Relaxed crystal structures

Ba2SrI6 (P-3), relaxed in r2SCAN+rVV10:
{"group": "P-3", "cell": {"a": 8.845, "c": 5.505}, "sites": [["Ba", "2d", "1/3", "2/3", 0.244], ["Sr", "1a", 0, 0, 0], ["I", "6g", 0.0866, 0.3761, 0.748]]}

Ba2SrI3Br3 (P-6), relaxed in r2SCAN+rVV10:
{"group": "P-6", "cell": {"a": 8.541, "c": 5.061}, "sites": [["Ba", "1a", 0, 0, 0], ["Ba", "1d", "1/3", "2/3", 0.5], ["Sr", "1e", "2/3", "1/3", 0], ["I", "3k", 0.34, 0.0846, 0.5], ["Br", "3j", 0.0727, 0.6571, 0]]}

Ba2CaI3Br3 (P3), relaxed in r2SCAN+rVV10:
{"group": "P3", "cell": {"a": 8.314, "c": 5.287}, "sites": [["Ba", "1a", 0, 0, 0.5], ["Ca", "1b", "1/3", "2/3", 0.1144], ["Ba", "1c", "2/3", "1/3", 0.0038], ["Br", "3d", 0.2437, 0.9663, 0.0025], ["I", "3d", 0.5846, 1.0047, 0.5005]]}

Ba2SrBr6 (P-3), relaxed in r2SCAN+rVV10:
{"group": "P-3", "cell": {"a": 8.221, "c": 5.104}, "sites": [["Ba", "2d", "1/3", "2/3", 0.2473], ["Sr", "1a", 0, 0, 0], ["Br", "6g", 0.0872, 0.3747, 0.7485]]}

Ba2SrI5Br (Pm), relaxed in r2SCAN+rVV10:
{"group": "Pm", "cell": {"a": 8.732, "b": 5.158, "c": 8.84, "beta": 118.15}, "sites": [["Ba", "1a", 0, 0, 0], ["Ba", "1b", 0.3156, 0.5, 0.6776], ["Sr", "1a", 0.6942, 0, 0.3675], ["I", "1a", 0.3402, 0, 0.4209], ["I", "1a", 0.581, 0, 0.9466], ["I", "1b", 0.3047, 0.5, 0.0716], ["I", "1b", 0.7404, 0.5, 0.6707], ["I", "1b", 0.9148, 0.5, 0.2791], ["Br", "1a", 0.0692, 0, 0.6675]]}

Ba2SrI6 (P-6), relaxed in r2SCAN+rVV10:
{"group": "P-6", "cell": {"a": 9.006, "c": 5.171}, "sites": [["Ba", "1a", 0, 0, 0], ["Ba", "1d", "1/3", "2/3", 0.5], ["Sr", "1e", "2/3", "1/3", 0], ["I", "3j", 0.068, 0.4121, 0], ["I", "3k", 0.3351, 0.2596, 0.5]]}

BaI2 (Pnma), relaxed in r2SCAN+rVV10:
{"group": "Pnma", "cell": {"a": 12.652, "b": 5.198, "c": 8.72}, "sites": [["Ba", "4c", 0.1712, 0.25, 0.1347], ["I", "4c", 0.3834, 0.25, 0.8834], ["I", "4c", 0.3917, 0.25, 0.378]]}
